Relaxed point defects in ZrVC2 (R-3m)

Each is one defect in a periodic cell, named by the atoms that it adds and removes. Nearby atoms may have rearranged, and its site needn't be the most stable one. Unless it was free, the lattice is the bulk crystal's, which may come from another functional.

Cu in place of one Zr atom (C30CuV15Zr14), relaxed in r2SCAN:
60
Lattice="4.7073 6.3414 5.1073 -3.1382 7.2474 -5.1073 -4.7073 6.3414 5.1073" pbc="T T T"
V -1.674 6.365 -2.601
V -3.1 8.977 -2.589
C -1.575 4.5 -1.411
C -3.141 7.252 -1.403
C -4.738 9.994 -1.401
C -1.544 9.973 -1.4
Zr -0.005 5.429 -0.052
Cu 0 0 0
Zr -1.523 2.649 0.004
Zr -4.71 8.177 0.006
Zr -1.563 8.166 0.007
Zr -3.132 10.896 -0.024
Zr 0.026 10.937 0.028
Zr -4.761 13.584 0.011
C 0.01 3.604 1.397
C -1.556 6.324 1.395
C 1.542 6.307 1.394
C -3.134 9.098 1.397
C -0.002 9.069 1.422
C -4.728 11.781 1.408
C -1.555 11.804 1.412
C 1.565 11.841 1.445
C -6.325 14.47 1.43
C -3.139 14.487 1.414
C 0.031 14.468 1.444
V -1.536 4.459 2.52
V 1.52 4.473 2.498
V -4.725 10.071 2.499
V 0.036 12.761 2.52
V -3.174 7.169 2.587
V -0.036 7.174 2.555
V 1.587 9.859 2.608
V -1.569 9.965 2.554
V -3.102 12.756 2.552
V -4.658 15.457 2.61
V -1.602 15.471 2.587
C 0.001 5.443 3.694
C -3.169 5.462 3.663
C 3.187 5.46 3.677
C -4.703 8.09 3.662
C -1.583 8.126 3.695
C 1.589 8.149 3.699
C -0.004 10.832 3.711
C -3.136 10.862 3.685
C -4.68 13.624 3.713
C -1.583 13.606 3.713
C -3.148 16.326 3.71
Zr 1.623 6.346 5.096
Zr -3.164 8.993 5.079
Zr -0.006 9.034 5.131
Zr -1.575 11.764 5.1
Zr 1.572 11.753 5.101
Zr -1.615 17.281 5.103
Zr -3.133 14.501 5.16
C 1.6 9.936 6.509
C -1.594 9.958 6.507
C 0.003 12.678 6.511
C -1.563 15.43 6.518
V -0.038 10.953 7.697
V -1.465 13.565 7.708

Cu in place of one V atom (C30CuV14Zr15), relaxed in r2SCAN:
60
Lattice="4.7073 6.3414 5.1073 -3.1382 7.2474 -5.1073 -4.7073 6.3414 5.1073" pbc="T T T"
V -1.572 6.351 -2.551
V -3.135 9.049 -2.557
C -1.585 4.54 -1.398
C -3.134 7.25 -1.39
C -4.711 9.946 -1.398
C -1.567 9.956 -1.408
Zr -1.581 2.733 0.022
Zr 0.012 5.421 -0.022
Zr -3.137 5.454 0.04
Zr -4.699 8.147 0.033
Zr -1.571 8.154 0.03
Zr -3.139 10.899 -0.031
Zr 0 10.871 0
C 0.016 3.614 1.398
C -1.506 6.307 1.421
C 1.569 6.323 1.4
C -3.135 9.142 1.415
C 0.003 9.066 1.412
C -4.704 11.796 1.398
C -1.57 11.793 1.402
C 1.567 11.786 1.408
C -6.28 14.492 1.39
C -3.145 14.49 1.407
C 0.01 14.494 1.409
V 1.58 4.528 2.527
V -1.567 9.963 2.542
V -3.15 12.694 2.528
V -4.721 15.402 2.546
V -1.579 4.537 2.556
Cu -3.138 7.247 2.554
V 0.002 7.242 2.555
V -4.697 9.958 2.551
V 1.558 9.966 2.58
V 0.014 12.681 2.562
V -1.558 15.389 2.579
C -3.142 5.353 3.693
C 0.003 5.44 3.694
C 3.135 5.428 3.696
C -4.771 8.188 3.686
C -1.504 8.189 3.684
C 1.569 8.172 3.707
C -3.139 10.873 3.691
C 0.017 10.882 3.707
C -4.718 13.59 3.698
C -1.562 13.594 3.7
C -3.137 16.29 3.706
Zr -1.578 6.348 5.074
Zr 1.574 6.353 5.103
Zr -3.14 9.041 5.067
Zr 0.013 9.073 5.134
Zr -1.582 11.763 5.081
Zr -3.143 14.483 5.112
Zr -1.569 17.185 5.139
C -1.587 9.954 6.507
C 1.57 9.963 6.524
C -0.065 12.647 6.53
C -1.572 15.397 6.521
V -0.002 10.873 7.673
V -1.572 13.594 7.659
Zr 0.002 12.682 10.185

Cu in place of one C atom (C29CuV15Zr15, net moment 2.2 μB), relaxed in r2SCAN:
60
Lattice="4.7073 6.3414 5.1073 -3.1382 7.2474 -5.1073 -4.7073 6.3414 5.1073" pbc="T T T"
Zr -3.139 7.248 -5.047
V -3.15 9.497 -2.554
Cu -3.141 7.26 -2.302
C -1.521 4.516 -1.391
C -4.704 10.012 -1.398
C -1.579 10.007 -1.39
Zr 0.018 5.44 0.03
Zr -1.532 8.165 0.047
Zr -3.14 10.883 0.009
Zr 0.007 10.869 -0.004
C -0.002 3.694 1.393
C -1.583 6.342 1.402
C 1.582 6.35 1.429
C -3.144 9.04 1.4
C 0 9.032 1.397
C -4.662 11.753 1.386
C -1.616 11.751 1.385
C -3.135 14.509 1.428
C 1.571 11.787 1.517
C -6.294 14.495 1.516
C 0.02 14.506 1.514
V 1.584 9.907 2.523
V -4.702 15.433 2.549
V -1.575 15.458 2.533
V -1.632 4.635 2.573
V 1.636 4.603 2.582
V -3.151 7.244 2.553
V 0.021 7.228 2.574
V -4.645 9.862 2.588
V -1.645 9.875 2.598
V -5.933 12.443 2.553
V -0.343 12.434 2.558
V -3.134 12.727 2.569
C -3.141 5.449 3.723
C 3.145 5.448 3.727
C -0.003 5.486 3.717
C -4.699 8.146 3.723
C -1.584 8.158 3.719
C 1.574 8.153 3.71
C -3.138 10.811 3.72
C -0.051 10.854 3.713
C -1.591 13.533 3.713
C -4.683 13.551 3.708
C -3.134 16.316 3.713
Zr -1.569 6.364 5.107
Zr 1.569 6.361 5.109
Zr -3.131 9.052 5.133
Zr -0.005 9.053 5.111
Zr 3.136 9.059 5.091
Zr 1.561 11.739 5.14
Zr -3.134 14.488 5.096
Zr -0.038 14.502 5.145
Zr -1.574 17.213 5.1
Zr -1.58 11.757 5.155
C -1.56 9.963 6.54
C 1.56 9.989 6.501
C 0.002 12.68 6.517
C -1.56 15.379 6.5
V -0.003 10.897 7.67
V -1.573 13.561 7.67
